Relaxed structures from a DFT study of these cases:
- a 2-atom Sn cluster on bare tetragonal W2N(001), of the β-Mo2N type
- a single Sn adatom on bare tetragonal W2N(001), of the β-Mo2N type
- a 3-atom Sn cluster on bare tetragonal W2N(001), of the β-Mo2N type
- a 4-atom Sn cluster on bare tetragonal W2N(001), of the β-Mo2N type
- a 5-atom Sn cluster on bare tetragonal W2N(001), of the β-Mo2N type
- a 6-atom Sn cluster on bare tetragonal W2N(001), of the β-Mo2N type

They can include metastable forms and reference structures, such as a clean host or a free molecule. Learned potentials proposed many of the starting structures, and made any amorphous part.

A slab (N32Sn3W64), relaxed in RPBE with the first 48 atoms held:
99
Lattice="12.1025 0 0 0 12.1025 0 0 0 24.8" pbc="T T F"
W 3.026 0 2
W 9.077 0 2
W 0 3.026 2
W 6.051 3.026 2
W 3.026 6.051 2
W 9.077 6.051 2
W 0 9.077 2
W 6.051 9.077 2
N 4.538 1.513 2.143
N 10.59 1.513 2.143
N 1.513 4.538 2.143
N 7.564 4.538 2.143
N 4.538 7.564 2.143
N 10.59 7.564 2.143
N 1.513 10.59 2.143
N 7.564 10.59 2.143
W 0 0 2.286
W 6.051 0 2.286
W 3.026 3.026 2.286
W 9.077 3.026 2.286
W 0 6.051 2.286
W 6.051 6.051 2.286
W 3.026 9.077 2.286
W 9.077 9.077 2.286
W 1.513 1.513 3.96
W 7.564 1.513 3.96
W 4.538 4.538 3.96
W 10.59 4.538 3.96
W 1.513 7.564 3.96
W 7.564 7.564 3.96
W 4.538 10.59 3.96
W 10.59 10.59 3.96
N 3.026 0 4.103
N 9.077 0 4.103
N 0 3.026 4.103
N 6.051 3.026 4.103
N 3.026 6.051 4.103
N 9.077 6.051 4.103
N 0 9.077 4.103
N 6.051 9.077 4.103
W 4.538 1.513 4.246
W 10.59 1.513 4.246
W 1.513 4.538 4.246
W 7.564 4.538 4.246
W 4.538 7.564 4.246
W 10.59 7.564 4.246
W 1.513 10.59 4.246
W 7.564 10.59 4.246
W 6.055 12.099 5.998
N 1.505 1.512 6.135
N 7.549 1.506 6.127
N 4.539 4.546 6.135
N 10.585 4.528 6.138
N 1.524 7.569 6.138
N 7.567 7.566 6.129
N 4.545 10.605 6.127
N 10.588 10.587 6.129
W 3.027 3.024 6.208
W 9.069 2.999 6.232
W 0.006 6.045 6.205
W 6.058 6.069 6.231
W 3.053 9.085 6.232
W 9.083 9.071 6.167
W 12.085 12.096 6.23
W 9.119 0.049 6.384
W 0.019 3.043 6.413
W 6.058 3.037 6.412
W 3.008 6.032 6.413
W 9.074 6.041 6.408
W 6.003 9.035 6.384
W 0.01 9.08 6.408
W 3.014 12.096 6.413
W 4.579 1.472 8.101
W 10.585 1.49 8.142
W 1.514 4.538 8.087
W 7.558 4.555 8.089
W 10.608 7.546 8.067
W 4.561 7.569 8.142
W 1.496 10.596 8.089
W 7.55 10.604 8.097
N 6.056 12.098 8.06
W 1.552 1.528 8.168
W 7.682 1.571 8.225
W 4.524 4.499 8.168
W 10.598 4.573 8.17
W 1.478 7.555 8.17
W 7.495 7.607 8.209
W 4.481 10.471 8.224
W 10.547 10.658 8.208
N 9.152 9.002 8.329
N 0.05 0.013 8.479
N 3.017 3.034 8.503
N 9.12 3.11 8.498
N 0.023 6.028 8.526
N 6.038 6.001 8.48
N 2.942 9.033 8.499
Sn 6.118 9.16 10.294
Sn 8.997 12.038 10.293
Sn 5.866 0.191 10.694

A slab (N32Sn3W64, net moment 1.1 μB), relaxed in r2SCAN+rVV10 with the first 48 atoms held:
99
Lattice="12.1025 0 0 0 12.1025 0 0 0 24.8" pbc="T T F"
W 3.026 0 2
W 9.077 0 2
W 0 3.026 2
W 6.051 3.026 2
W 3.026 6.051 2
W 9.077 6.051 2
W 0 9.077 2
W 6.051 9.077 2
N 4.538 1.513 2.143
N 10.59 1.513 2.143
N 1.513 4.538 2.143
N 7.564 4.538 2.143
N 4.538 7.564 2.143
N 10.59 7.564 2.143
N 1.513 10.59 2.143
N 7.564 10.59 2.143
W 0 0 2.286
W 6.051 0 2.286
W 3.026 3.026 2.286
W 9.077 3.026 2.286
W 0 6.051 2.286
W 6.051 6.051 2.286
W 3.026 9.077 2.286
W 9.077 9.077 2.286
W 1.513 1.513 3.96
W 7.564 1.513 3.96
W 4.538 4.538 3.96
W 10.59 4.538 3.96
W 1.513 7.564 3.96
W 7.564 7.564 3.96
W 4.538 10.59 3.96
W 10.59 10.59 3.96
N 3.026 0 4.103
N 9.077 0 4.103
N 0 3.026 4.103
N 6.051 3.026 4.103
N 3.026 6.051 4.103
N 9.077 6.051 4.103
N 0 9.077 4.103
N 6.051 9.077 4.103
W 4.538 1.513 4.246
W 10.59 1.513 4.246
W 1.513 4.538 4.246
W 7.564 4.538 4.246
W 4.538 7.564 4.246
W 10.59 7.564 4.246
W 1.513 10.59 4.246
W 7.564 10.59 4.246
W 0 6.052 5.858
W 0 0 6.148
W 6.051 0 6.132
N 1.512 1.515 6.076
N 7.572 1.52 6.084
W 3.026 3.025 6.139
N 4.538 4.542 6.076
N 10.607 4.556 6.092
W 6.051 6.051 6.148
N 1.496 7.548 6.091
N 7.566 7.563 6.076
W 9.077 9.077 6.139
N 4.532 10.583 6.084
N 10.593 10.589 6.076
W 9.095 3.044 6.175
W 3.007 9.058 6.175
W 9.08 0.004 6.345
W 6.055 3.029 6.345
W 6.047 9.073 6.345
W 3.022 12.098 6.345
W 12.081 3.013 6.351
W 9.065 6.03 6.351
W 3.039 6.074 6.351
W 0.023 9.09 6.351
N 0 6.051 7.838
W 4.548 1.503 7.978
W 10.593 1.49 7.987
W 7.542 4.542 7.987
W 1.479 4.572 7.972
W 10.624 7.53 7.972
W 4.562 7.561 7.987
W 1.51 10.613 7.987
W 7.555 10.599 7.978
W 1.533 1.524 8.08
W 7.568 1.517 8.086
W 4.526 4.517 8.08
W 10.541 4.49 8.142
W 1.561 7.612 8.141
W 7.575 7.584 8.079
W 4.534 10.585 8.086
W 10.568 10.578 8.079
N -0.001 -0.001 8.365
N 6.051 -0.001 8.353
N 3.036 3.014 8.354
N 9.049 2.998 8.42
N 6.051 6.05 8.365
N 3.053 9.104 8.421
N 9.065 9.087 8.354
Sn 0.001 6.056 10.247
Sn 0.016 5.942 13.032
Sn 0.134 5.636 15.656

A slab (N32Sn3W64, net moment 1.1 μB), relaxed in RPBE with the first 48 atoms held:
99
Lattice="12.1025 0 0 0 12.1025 0 0 0 24.8" pbc="T T F"
W 3.026 0 2
W 9.077 0 2
W 0 3.026 2
W 6.051 3.026 2
W 3.026 6.051 2
W 9.077 6.051 2
W 0 9.077 2
W 6.051 9.077 2
N 4.538 1.513 2.143
N 10.59 1.513 2.143
N 1.513 4.538 2.143
N 7.564 4.538 2.143
N 4.538 7.564 2.143
N 10.59 7.564 2.143
N 1.513 10.59 2.143
N 7.564 10.59 2.143
W 0 0 2.286
W 6.051 0 2.286
W 3.026 3.026 2.286
W 9.077 3.026 2.286
W 0 6.051 2.286
W 6.051 6.051 2.286
W 3.026 9.077 2.286
W 9.077 9.077 2.286
W 1.513 1.513 3.96
W 7.564 1.513 3.96
W 4.538 4.538 3.96
W 10.59 4.538 3.96
W 1.513 7.564 3.96
W 7.564 7.564 3.96
W 4.538 10.59 3.96
W 10.59 10.59 3.96
N 3.026 0 4.103
N 9.077 0 4.103
N 0 3.026 4.103
N 6.051 3.026 4.103
N 3.026 6.051 4.103
N 9.077 6.051 4.103
N 0 9.077 4.103
N 6.051 9.077 4.103
W 4.538 1.513 4.246
W 10.59 1.513 4.246
W 1.513 4.538 4.246
W 7.564 4.538 4.246
W 4.538 7.564 4.246
W 10.59 7.564 4.246
W 1.513 10.59 4.246
W 7.564 10.59 4.246
W 0 6.051 5.954
N 1.512 1.513 6.137
N 7.57 1.519 6.147
N 4.538 4.54 6.137
N 10.6 4.549 6.144
N 1.503 7.554 6.144
N 7.565 7.563 6.137
N 4.532 10.584 6.147
N 10.591 10.589 6.137
W 0 0 6.223
W 6.051 0 6.215
W 3.027 3.024 6.216
W 9.093 3.041 6.247
W 6.051 6.051 6.223
W 3.01 9.061 6.247
W 9.076 9.078 6.216
W 9.079 0.002 6.417
W 6.053 3.027 6.417
W 12.085 3.015 6.42
W 9.067 6.034 6.42
W 3.036 6.069 6.42
W 0.017 9.087 6.42
W 6.049 9.075 6.417
W 3.024 12.1 6.417
N 0.001 6.051 7.966
W 4.549 1.503 8.094
W 10.594 1.495 8.097
W 7.546 4.542 8.097
W 1.484 4.567 8.091
W 10.618 7.535 8.091
W 4.557 7.56 8.097
W 1.509 10.608 8.097
W 7.554 10.6 8.094
W 1.53 1.524 8.174
W 7.567 1.515 8.184
W 4.527 4.522 8.174
W 10.547 4.496 8.233
W 1.556 7.607 8.233
W 7.575 7.581 8.174
W 4.536 10.587 8.184
W 10.573 10.579 8.174
N 0 0 8.495
N 6.051 0 8.499
N 3.037 3.014 8.489
N 9.054 3.002 8.545
N 6.051 6.051 8.495
N 3.049 9.1 8.545
N 9.066 9.088 8.489
Sn -0.001 6.057 10.441
Sn 0.029 5.969 13.29
Sn 0.14 5.667 15.961

A slab (N32Sn4W64), relaxed in PBEsol with the first 48 atoms held:
100
Lattice="12.1025 0 0 0 12.1025 0 0 0 24.8" pbc="T T F"
W 3.026 0 2
W 9.077 0 2
W 0 3.026 2
W 6.051 3.026 2
W 3.026 6.051 2
W 9.077 6.051 2
W 0 9.077 2
W 6.051 9.077 2
N 4.538 1.513 2.143
N 10.59 1.513 2.143
N 1.513 4.538 2.143
N 7.564 4.538 2.143
N 4.538 7.564 2.143
N 10.59 7.564 2.143
N 1.513 10.59 2.143
N 7.564 10.59 2.143
W 0 0 2.286
W 6.051 0 2.286
W 3.026 3.026 2.286
W 9.077 3.026 2.286
W 0 6.051 2.286
W 6.051 6.051 2.286
W 3.026 9.077 2.286
W 9.077 9.077 2.286
W 1.513 1.513 3.96
W 7.564 1.513 3.96
W 4.538 4.538 3.96
W 10.59 4.538 3.96
W 1.513 7.564 3.96
W 7.564 7.564 3.96
W 4.538 10.59 3.96
W 10.59 10.59 3.96
N 3.026 0 4.103
N 9.077 0 4.103
N 0 3.026 4.103
N 6.051 3.026 4.103
N 3.026 6.051 4.103
N 9.077 6.051 4.103
N 0 9.077 4.103
N 6.051 9.077 4.103
W 4.538 1.513 4.246
W 10.59 1.513 4.246
W 1.513 4.538 4.246
W 7.564 4.538 4.246
W 4.538 7.564 4.246
W 10.59 7.564 4.246
W 1.513 10.59 4.246
W 7.564 10.59 4.246
W 9.079 9.087 5.92
W 6.039 0.017 6.115
N 1.506 1.505 6.066
N 7.568 1.511 6.06
W 3.019 3.029 6.121
W 9.082 3.023 6.106
N 4.541 4.547 6.067
N 10.591 4.53 6.066
W 12.098 6.03 6.134
W 6.051 6.069 6.138
N 1.511 7.558 6.065
N 7.58 7.583 6.078
W 3.038 9.084 6.14
N 4.538 10.593 6.07
N 10.583 10.575 6.074
W 12.083 12.087 6.15
W 3.019 -0.001 6.321
W 9.133 0.04 6.3
W 0.028 3.042 6.318
W 6.031 3.01 6.311
W 3.004 6.038 6.32
W 9.062 6.034 6.299
W 6.001 9.031 6.295
W 0.046 9.114 6.319
W 4.513 1.538 7.96
W 10.554 1.518 8.018
W 1.53 4.528 7.971
W 7.618 4.528 8.001
W 4.535 7.606 8.018
W 10.524 7.597 7.98
N 9.069 9.083 7.954
W 1.537 10.58 7.981
W 7.601 10.555 7.971
W 7.566 1.424 8.088
W 1.527 1.526 8.056
W 4.519 4.489 8.056
W 10.605 4.649 8.096
W 7.426 7.41 8.116
W 1.488 7.571 8.056
W 4.597 10.546 8.101
W 10.678 10.712 8.124
N 9.091 3.025 8.238
N 5.962 0.066 8.252
N 0.073 6.048 8.32
N 5.946 5.956 8.312
N 2.989 9.087 8.329
N 0.095 0.04 8.355
N 3.001 3.025 8.37
Sn 9.052 0.017 10.046
Sn 9.091 6.043 10.052
Sn 6.144 9.118 10.05
Sn 9.315 9.101 10.555

A slab (N32Sn4W64), relaxed in PBEsol with the first 48 atoms held:
100
Lattice="12.1025 0 0 0 12.1025 0 0 0 24.8" pbc="T T F"
W 3.026 0 2
W 9.077 0 2
W 0 3.026 2
W 6.051 3.026 2
W 3.026 6.051 2
W 9.077 6.051 2
W 0 9.077 2
W 6.051 9.077 2
N 4.538 1.513 2.143
N 10.59 1.513 2.143
N 1.513 4.538 2.143
N 7.564 4.538 2.143
N 4.538 7.564 2.143
N 10.59 7.564 2.143
N 1.513 10.59 2.143
N 7.564 10.59 2.143
W 0 0 2.286
W 6.051 0 2.286
W 3.026 3.026 2.286
W 9.077 3.026 2.286
W 0 6.051 2.286
W 6.051 6.051 2.286
W 3.026 9.077 2.286
W 9.077 9.077 2.286
W 1.513 1.513 3.96
W 7.564 1.513 3.96
W 4.538 4.538 3.96
W 10.59 4.538 3.96
W 1.513 7.564 3.96
W 7.564 7.564 3.96
W 4.538 10.59 3.96
W 10.59 10.59 3.96
N 3.026 0 4.103
N 9.077 0 4.103
N 0 3.026 4.103
N 6.051 3.026 4.103
N 3.026 6.051 4.103
N 9.077 6.051 4.103
N 0 9.077 4.103
N 6.051 9.077 4.103
W 4.538 1.513 4.246
W 10.59 1.513 4.246
W 1.513 4.538 4.246
W 7.564 4.538 4.246
W 4.538 7.564 4.246
W 10.59 7.564 4.246
W 1.513 10.59 4.246
W 7.564 10.59 4.246
W 6.053 0.002 5.965
W 12.098 0.005 6.103
N 1.499 1.511 6.051
N 7.554 1.503 6.066
W 3.013 3.026 6.126
W 9.069 3.017 6.145
N 4.536 4.527 6.059
N 10.588 4.536 6.07
W 6.056 6.047 6.104
W 0.001 6.052 6.122
N 1.523 7.574 6.076
N 7.562 7.55 6.051
W 9.077 9.065 6.126
N 4.556 10.608 6.109
N 10.578 10.587 6.059
W 3.038 9.09 6.167
W 9.104 0.049 6.325
W 0.003 3.031 6.319
W 6.1 3.053 6.325
W 3.007 6.027 6.314
W 9.082 6.054 6.319
W 6.041 9.065 6.309
W 12.079 9.059 6.314
W 3.012 12.091 6.31
W 4.558 1.466 7.989
W 10.622 1.512 7.973
W 4.525 4.516 8.05
W 1.5 4.566 7.968
W 7.564 4.571 7.973
W 4.607 7.539 7.995
W 10.617 7.551 7.968
W 7.515 10.606 7.988
W 10.567 10.577 8.05
W 1.486 10.658 7.995
N 6.029 12.079 8.034
W 1.608 1.521 8.092
W 7.691 1.639 8.117
W 10.602 4.552 8.061
W 1.478 7.53 8.067
W 7.572 7.658 8.092
W 4.376 10.426 8.163
N 12.065 0.039 8.256
N 3.006 3.097 8.296
N 6.09 6.013 8.257
N 2.915 8.967 8.343
N 9.148 9.058 8.296
N 9.144 3.093 8.384
N 12.088 6.037 8.361
Sn 2.973 0.088 10.028
Sn 6.138 9.021 10.029
Sn 6.562 0.524 10.363
Sn 4.759 10.81 11.731

A slab (N32Sn4W64), relaxed in PBEsol with the first 48 atoms held:
100
Lattice="12.1025 0 0 0 12.1025 0 0 0 24.8" pbc="T T F"
W 3.026 0 2
W 9.077 0 2
W 0 3.026 2
W 6.051 3.026 2
W 3.026 6.051 2
W 9.077 6.051 2
W 0 9.077 2
W 6.051 9.077 2
N 4.538 1.513 2.143
N 10.59 1.513 2.143
N 1.513 4.538 2.143
N 7.564 4.538 2.143
N 4.538 7.564 2.143
N 10.59 7.564 2.143
N 1.513 10.59 2.143
N 7.564 10.59 2.143
W 0 0 2.286
W 6.051 0 2.286
W 3.026 3.026 2.286
W 9.077 3.026 2.286
W 0 6.051 2.286
W 6.051 6.051 2.286
W 3.026 9.077 2.286
W 9.077 9.077 2.286
W 1.513 1.513 3.96
W 7.564 1.513 3.96
W 4.538 4.538 3.96
W 10.59 4.538 3.96
W 1.513 7.564 3.96
W 7.564 7.564 3.96
W 4.538 10.59 3.96
W 10.59 10.59 3.96
N 3.026 0 4.103
N 9.077 0 4.103
N 0 3.026 4.103
N 6.051 3.026 4.103
N 3.026 6.051 4.103
N 9.077 6.051 4.103
N 0 9.077 4.103
N 6.051 9.077 4.103
W 4.538 1.513 4.246
W 10.59 1.513 4.246
W 1.513 4.538 4.246
W 7.564 4.538 4.246
W 4.538 7.564 4.246
W 10.59 7.564 4.246
W 1.513 10.59 4.246
W 7.564 10.59 4.246
W 6.072 12.082 6.006
N 1.5 1.519 6.061
N 7.548 1.501 6.077
W 3.004 3.048 6.117
N 10.586 4.524 6.07
N 4.532 4.552 6.061
W 0.007 6.045 6.125
W 6.059 6.074 6.133
N 1.527 7.568 6.07
N 7.563 7.577 6.062
W 9.07 9.084 6.113
N 4.55 10.606 6.077
N 10.577 10.591 6.062
W 12.079 12.095 6.133
W 9.071 2.994 6.152
W 3.058 9.083 6.152
W 9.1 0.032 6.304
W 0.022 3.049 6.318
W 6.071 3.055 6.31
W 3.002 6.03 6.319
W 9.082 6.046 6.312
W 0.006 9.072 6.312
W 6.019 9.053 6.304
W 2.996 12.083 6.31
W 1.555 1.514 8.048
W 4.538 1.512 7.959
W 10.594 1.496 8.013
W 1.515 4.537 7.97
W 4.538 4.496 8.048
W 7.564 4.555 7.966
W 4.556 7.559 8.013
W 10.595 7.559 7.965
W 1.496 10.591 7.966
N 6.075 12.081 8.048
W 7.692 1.616 8.121
W 10.6 4.592 8.059
W 1.459 7.554 8.059
W 7.501 7.556 8.095
W 4.436 10.462 8.122
W 7.575 10.579 8.052
W 10.598 10.654 8.096
N 9.146 9.008 8.234
N 0.063 0.015 8.301
N 3.006 3.045 8.332
N 9.136 3.128 8.339
N 6.037 5.988 8.3
N 2.923 9.018 8.34
N 0.013 6.038 8.363
Sn 9.187 0.07 10.016
Sn 5.981 8.965 10.017
Sn 5.489 0.523 10.319
Sn 7.315 10.839 11.66

A slab (N32Sn4W64, net moment 0.1 μB), relaxed in r2SCAN+rVV10 with the first 48 atoms held:
100
Lattice="12.1025 0 0 0 12.1025 0 0 0 24.8" pbc="T T F"
W 3.026 0 2
W 9.077 0 2
W 0 3.026 2
W 6.051 3.026 2
W 3.026 6.051 2
W 9.077 6.051 2
W 0 9.077 2
W 6.051 9.077 2
N 4.538 1.513 2.143
N 10.59 1.513 2.143
N 1.513 4.538 2.143
N 7.564 4.538 2.143
N 4.538 7.564 2.143
N 10.59 7.564 2.143
N 1.513 10.59 2.143
N 7.564 10.59 2.143
W 0 0 2.286
W 6.051 0 2.286
W 3.026 3.026 2.286
W 9.077 3.026 2.286
W 0 6.051 2.286
W 6.051 6.051 2.286
W 3.026 9.077 2.286
W 9.077 9.077 2.286
W 1.513 1.513 3.96
W 7.564 1.513 3.96
W 4.538 4.538 3.96
W 10.59 4.538 3.96
W 1.513 7.564 3.96
W 7.564 7.564 3.96
W 4.538 10.59 3.96
W 10.59 10.59 3.96
N 3.026 0 4.103
N 9.077 0 4.103
N 0 3.026 4.103
N 6.051 3.026 4.103
N 3.026 6.051 4.103
N 9.077 6.051 4.103
N 0 9.077 4.103
N 6.051 9.077 4.103
W 4.538 1.513 4.246
W 10.59 1.513 4.246
W 1.513 4.538 4.246
W 7.564 4.538 4.246
W 4.538 7.564 4.246
W 10.59 7.564 4.246
W 1.513 10.59 4.246
W 7.564 10.59 4.246
W 9.077 9.087 5.894
W 6.039 0.021 6.124
N 1.506 1.504 6.07
N 7.572 1.513 6.067
W 3.018 3.029 6.12
W 9.083 3.022 6.07
N 10.588 4.521 6.074
N 4.545 4.551 6.072
W 12.096 6.024 6.145
W 6.053 6.072 6.146
N 1.508 7.554 6.07
N 7.589 7.593 6.092
W 3.038 9.085 6.132
N 4.54 10.596 6.076
N 10.578 10.566 6.088
W 12.084 12.086 6.156
W 9.142 0.047 6.319
W 0.034 3.043 6.338
W 6.027 3.009 6.327
W 3.004 6.036 6.335
W 9.061 6.032 6.318
W 5.993 9.024 6.316
W 0.056 9.123 6.34
W 3.011 12.098 6.337
N 9.062 9.086 7.943
W 4.5 1.545 7.96
W 10.532 1.527 8.02
W 1.537 4.522 7.973
W 7.636 4.514 7.999
W 4.527 7.616 8.025
W 10.511 7.618 7.989
W 7.615 10.54 7.984
W 1.542 10.572 7.986
W 7.535 1.388 8.1
W 1.525 1.524 8.067
W 4.52 4.482 8.068
W 10.643 4.699 8.112
W 7.397 7.377 8.133
W 1.491 7.565 8.067
W 4.613 10.546 8.116
W 10.697 10.737 8.146
N 9.095 3.026 8.203
N 5.939 0.066 8.282
N 5.925 5.933 8.341
N 2.989 9.09 8.345
N 0.113 0.052 8.386
N 2.994 3.024 8.4
N 0.097 6.067 8.359
Sn 9.046 0.023 10.064
Sn 9.098 6.057 10.063
Sn 6.167 9.124 10.062
Sn 9.477 9.12 10.569

A slab (N32Sn4W64), relaxed in RPBE with the first 48 atoms held:
100
Lattice="12.1025 0 0 0 12.1025 0 0 0 24.8" pbc="T T F"
W 3.026 0 2
W 9.077 0 2
W 0 3.026 2
W 6.051 3.026 2
W 3.026 6.051 2
W 9.077 6.051 2
W 0 9.077 2
W 6.051 9.077 2
N 4.538 1.513 2.143
N 10.59 1.513 2.143
N 1.513 4.538 2.143
N 7.564 4.538 2.143
N 4.538 7.564 2.143
N 10.59 7.564 2.143
N 1.513 10.59 2.143
N 7.564 10.59 2.143
W 0 0 2.286
W 6.051 0 2.286
W 3.026 3.026 2.286
W 9.077 3.026 2.286
W 0 6.051 2.286
W 6.051 6.051 2.286
W 3.026 9.077 2.286
W 9.077 9.077 2.286
W 1.513 1.513 3.96
W 7.564 1.513 3.96
W 4.538 4.538 3.96
W 10.59 4.538 3.96
W 1.513 7.564 3.96
W 7.564 7.564 3.96
W 4.538 10.59 3.96
W 10.59 10.59 3.96
N 3.026 0 4.103
N 9.077 0 4.103
N 0 3.026 4.103
N 6.051 3.026 4.103
N 3.026 6.051 4.103
N 9.077 6.051 4.103
N 0 9.077 4.103
N 6.051 9.077 4.103
W 4.538 1.513 4.246
W 10.59 1.513 4.246
W 1.513 4.538 4.246
W 7.564 4.538 4.246
W 4.538 7.564 4.246
W 10.59 7.564 4.246
W 1.513 10.59 4.246
W 7.564 10.59 4.246
W 9.076 9.085 5.99
N 1.504 1.503 6.128
N 7.567 1.512 6.122
N 4.542 4.547 6.13
N 10.589 4.532 6.132
N 1.511 7.56 6.129
N 7.577 7.581 6.137
N 4.538 10.595 6.137
N 10.582 10.573 6.136
W 6.047 0.01 6.196
W 3.02 3.027 6.193
W 9.081 3.024 6.195
W 12.089 6.034 6.212
W 6.058 6.071 6.221
W 3.039 9.085 6.221
W 12.079 12.085 6.23
W 9.126 0.038 6.385
W 0.026 3.037 6.405
W 6.031 3.013 6.395
W 3.003 6.036 6.403
W 9.062 6.036 6.387
W 6.003 9.037 6.38
W 0.042 9.109 6.405
W 3.015 12.1 6.409
W 4.515 1.537 8.068
W 10.557 1.507 8.135
W 1.527 4.527 8.08
W 7.612 4.54 8.118
W 4.543 7.603 8.131
W 10.526 7.593 8.102
N 9.065 9.08 8.059
W 1.532 10.581 8.092
W 7.596 10.56 8.105
W 7.582 1.433 8.195
W 1.526 1.529 8.161
W 4.516 4.491 8.16
W 10.593 4.642 8.206
W 7.441 7.434 8.232
W 1.492 7.569 8.159
W 4.597 10.532 8.211
W 10.657 10.705 8.239
N 5.964 0.068 8.387
N 9.091 3.024 8.385
N 0.093 0.036 8.504
N 3.001 3.026 8.534
N 0.073 6.046 8.464
N 5.95 5.961 8.454
N 2.985 9.082 8.484
Sn 9.04 0.033 10.288
Sn 9.088 6.028 10.287
Sn 6.155 9.127 10.297
Sn 9.423 9.097 10.797

A slab (N32Sn4W64, net moment 0.2 μB), relaxed in r2SCAN+rVV10 with the first 48 atoms held:
100
Lattice="12.1025 0 0 0 12.1025 0 0 0 24.8" pbc="T T F"
W 3.026 0 2
W 9.077 0 2
W 0 3.026 2
W 6.051 3.026 2
W 3.026 6.051 2
W 9.077 6.051 2
W 0 9.077 2
W 6.051 9.077 2
N 4.538 1.513 2.143
N 10.59 1.513 2.143
N 1.513 4.538 2.143
N 7.564 4.538 2.143
N 4.538 7.564 2.143
N 10.59 7.564 2.143
N 1.513 10.59 2.143
N 7.564 10.59 2.143
W 0 0 2.286
W 6.051 0 2.286
W 3.026 3.026 2.286
W 9.077 3.026 2.286
W 0 6.051 2.286
W 6.051 6.051 2.286
W 3.026 9.077 2.286
W 9.077 9.077 2.286
W 1.513 1.513 3.96
W 7.564 1.513 3.96
W 4.538 4.538 3.96
W 10.59 4.538 3.96
W 1.513 7.564 3.96
W 7.564 7.564 3.96
W 4.538 10.59 3.96
W 10.59 10.59 3.96
N 3.026 0 4.103
N 9.077 0 4.103
N 0 3.026 4.103
N 6.051 3.026 4.103
N 3.026 6.051 4.103
N 9.077 6.051 4.103
N 0 9.077 4.103
N 6.051 9.077 4.103
W 4.538 1.513 4.246
W 10.59 1.513 4.246
W 1.513 4.538 4.246
W 7.564 4.538 4.246
W 4.538 7.564 4.246
W 10.59 7.564 4.246
W 1.513 10.59 4.246
W 7.564 10.59 4.246
W 6.052 0.001 5.942
N 1.487 1.505 6.06
N 7.544 1.493 6.083
W 3.014 3.023 6.139
N 4.529 4.518 6.065
N 10.586 4.534 6.076
W 6.047 6.045 6.071
W 0.002 6.053 6.123
N 7.556 7.538 6.06
N 1.526 7.577 6.082
W 9.075 9.066 6.139
N 4.563 10.614 6.122
N 10.57 10.58 6.064
W 12.096 12.099 6.071
W 9.068 3.017 6.151
W 3.042 9.093 6.174
W 9.107 0.054 6.346
W 0.01 3.038 6.335
W 6.105 3.056 6.346
W 3.004 6.027 6.33
W 9.089 6.061 6.335
W 6.046 9.066 6.327
W 12.078 9.055 6.33
W 3.015 12.098 6.328
W 4.569 1.45 8.003
W 10.633 1.502 7.97
W 1.49 4.574 7.971
W 7.553 4.582 7.969
W 4.631 7.527 7.997
W 10.625 7.542 7.971
W 7.501 10.621 8.003
W 1.476 10.682 7.997
N 6.026 12.077 8.029
W 1.66 1.56 8.108
W 7.72 1.668 8.134
W 4.52 4.519 8.062
W 10.606 4.554 8.072
W 1.483 7.534 8.078
W 7.611 7.712 8.108
W 10.571 10.571 8.062
N 12.08 0.058 8.229
N 6.11 6.029 8.228
W 4.35 10.402 8.178
N 3.027 3.125 8.338
N 9.176 9.079 8.338
N 9.165 3.114 8.417
N 12.091 6.039 8.392
N 2.899 8.951 8.37
Sn 2.96 0.072 10.052
Sn 6.124 9.011 10.052
Sn 6.601 0.545 10.372
Sn 4.799 10.85 11.755

A slab (N32Sn4W64), relaxed in RPBE with the first 48 atoms held:
100
Lattice="12.1025 0 0 0 12.1025 0 0 0 24.8" pbc="T T F"
W 3.026 0 2
W 9.077 0 2
W 0 3.026 2
W 6.051 3.026 2
W 3.026 6.051 2
W 9.077 6.051 2
W 0 9.077 2
W 6.051 9.077 2
N 4.538 1.513 2.143
N 10.59 1.513 2.143
N 1.513 4.538 2.143
N 7.564 4.538 2.143
N 4.538 7.564 2.143
N 10.59 7.564 2.143
N 1.513 10.59 2.143
N 7.564 10.59 2.143
W 0 0 2.286
W 6.051 0 2.286
W 3.026 3.026 2.286
W 9.077 3.026 2.286
W 0 6.051 2.286
W 6.051 6.051 2.286
W 3.026 9.077 2.286
W 9.077 9.077 2.286
W 1.513 1.513 3.96
W 7.564 1.513 3.96
W 4.538 4.538 3.96
W 10.59 4.538 3.96
W 1.513 7.564 3.96
W 7.564 7.564 3.96
W 4.538 10.59 3.96
W 10.59 10.59 3.96
N 3.026 0 4.103
N 9.077 0 4.103
N 0 3.026 4.103
N 6.051 3.026 4.103
N 3.026 6.051 4.103
N 9.077 6.051 4.103
N 0 9.077 4.103
N 6.051 9.077 4.103
W 4.538 1.513 4.246
W 10.59 1.513 4.246
W 1.513 4.538 4.246
W 7.564 4.538 4.246
W 4.538 7.564 4.246
W 10.59 7.564 4.246
W 1.513 10.59 4.246
W 7.564 10.59 4.246
W 6.053 0.002 6.022
N 1.501 1.514 6.111
N 7.554 1.503 6.125
N 4.537 4.53 6.122
N 10.585 4.534 6.136
N 1.523 7.574 6.144
N 7.565 7.552 6.11
N 10.581 10.589 6.122
W 0.003 0.005 6.195
W 3.016 3.019 6.203
W 9.064 3.013 6.227
W -0.001 6.05 6.199
W 6.056 6.054 6.195
W 9.071 9.068 6.203
N 4.554 10.606 6.178
W 3.04 9.092 6.256
W 9.105 0.046 6.411
W 12.1 3.026 6.408
W 6.097 3.054 6.411
W 3.007 6.03 6.399
W 9.077 6.048 6.408
W 6.043 9.064 6.399
W 12.081 9.059 6.399
W 3.013 12.094 6.399
W 4.555 1.464 8.1
W 10.613 1.512 8.089
W 1.499 4.564 8.077
W 7.563 4.562 8.089
W 4.6 7.552 8.118
W 10.615 7.551 8.077
W 7.515 10.606 8.1
W 1.5 10.651 8.119
N 6.031 12.083 8.126
W 1.602 1.503 8.206
W 7.667 1.616 8.235
W 4.526 4.521 8.152
W 10.6 4.548 8.17
W 1.473 7.525 8.175
W 7.554 7.654 8.206
W 10.572 10.578 8.152
W 4.39 10.441 8.277
N 12.061 0.033 8.414
N 3.005 3.097 8.432
N 6.084 6.009 8.414
N 9.148 9.056 8.431
N 9.135 3.084 8.537
N 12.083 6.032 8.528
N 2.917 8.968 8.491
Sn 2.983 0.133 10.257
Sn 6.184 9.034 10.258
Sn 6.584 0.533 10.609
Sn 4.739 10.791 12.058
